Relaxed structures: In0.25Ga0.75As0.3125P0.6875/In0.3125Al0.6875P on GaAs(001)

Each layer is strained to the substrate's lattice, and an alloy is one quasirandom cell.

A superlattice of the two layers (Al15As6Ga17In16P42), relaxed in r2SCAN:
96
Lattice="7.9917 0 0 0 7.9917 0 0 0 33.3117" pbc="T T T"
Ga 0.066 4.007 0.743
In 0.106 7.971 0.664
Ga 3.877 7.978 0.73
Ga 3.928 4.006 0.763
P 5.999 3.997 1.939
As 5.908 0.001 2.018
P 1.995 4.007 2.184
P 2.072 7.985 2.253
Ga 2.011 2.014 3.55
In 5.986 2.065 3.535
In 5.98 5.928 3.539
Ga 2.014 5.98 3.542
P 0.103 5.983 4.928
P 0.09 2.011 4.952
P 3.909 2.022 4.972
P 3.893 5.972 4.965
Ga 0.007 7.978 6.228
Ga 3.989 7.987 6.244
Ga 0.052 4.013 6.263
Ga 3.945 4.002 6.285
P 5.992 4.076 7.508
P 6.001 7.913 7.524
P 1.999 3.991 7.636
As 1.988 0.014 7.665
Ga 5.981 5.981 8.912
In 6.021 2.009 8.977
Ga 1.967 2.071 9.014
Ga 2.003 5.933 8.97
As 7.99 5.906 10.326
P 0.102 2.1 10.415
As 3.986 5.983 10.385
As 3.895 2.006 10.473
In 0.097 0.024 11.832
Ga 0.045 3.979 11.821
Ga 3.97 4.011 11.849
Ga 3.899 7.973 11.825
P 6.007 3.987 13.062
As 5.887 0.006 13.179
P 2.007 4.007 13.224
P 2.113 7.987 13.364
Ga 2.048 2.045 14.629
Ga 2.037 5.951 14.619
In 5.956 2.078 14.69
In 5.968 5.913 14.674
P 0.124 2.01 15.995
P 0.131 5.981 15.979
P 3.878 2.127 16.136
P 3.871 5.862 16.101
In 0.083 4.006 17.528
In 0.08 7.981 17.498
In 3.931 7.975 17.499
Al 3.922 4.012 17.562
P 5.909 4.089 18.856
P 6.002 7.9 18.924
P 2.004 0.004 19.13
P 2.094 3.993 19.076
In 5.983 2.014 20.319
Al 5.985 5.98 20.28
Al 2.014 2.007 20.402
Al 2.013 5.985 20.386
P 7.958 5.982 21.639
P 4.036 5.994 21.659
P 0.079 2.003 21.765
P 3.921 1.996 21.789
Al 4.011 4.029 23.015
Al 7.981 4.026 23.01
Al 4.011 7.956 23.018
Al 7.98 7.956 23.013
P 5.996 3.994 24.345
P 1.999 4.107 24.267
P 2.007 7.88 24.285
P 5.986 7.99 24.363
In 2.014 2.008 25.683
Al 5.981 2.007 25.686
Al 2.01 5.982 25.679
Al 5.983 5.982 25.676
P 0.005 5.996 26.937
P 3.991 5.907 27.003
P 7.887 1.989 27.056
P 4.102 2.081 27.123
Al 4.007 4.032 28.462
In 7.978 4.032 28.518
In 7.985 7.949 28.533
In 4.003 7.952 28.516
P 2.122 4.001 29.901
P 5.864 4.119 29.909
P 5.988 7.875 30.057
P 2.003 7.989 30.063
Al 2.031 2.049 31.277
Al 2.029 5.944 31.286
In 5.943 2.042 31.36
Al 5.947 5.951 31.39
P 0.128 2.127 32.643
P 0.035 5.856 32.575
P 3.938 5.98 32.71
P 3.845 2.008 32.777
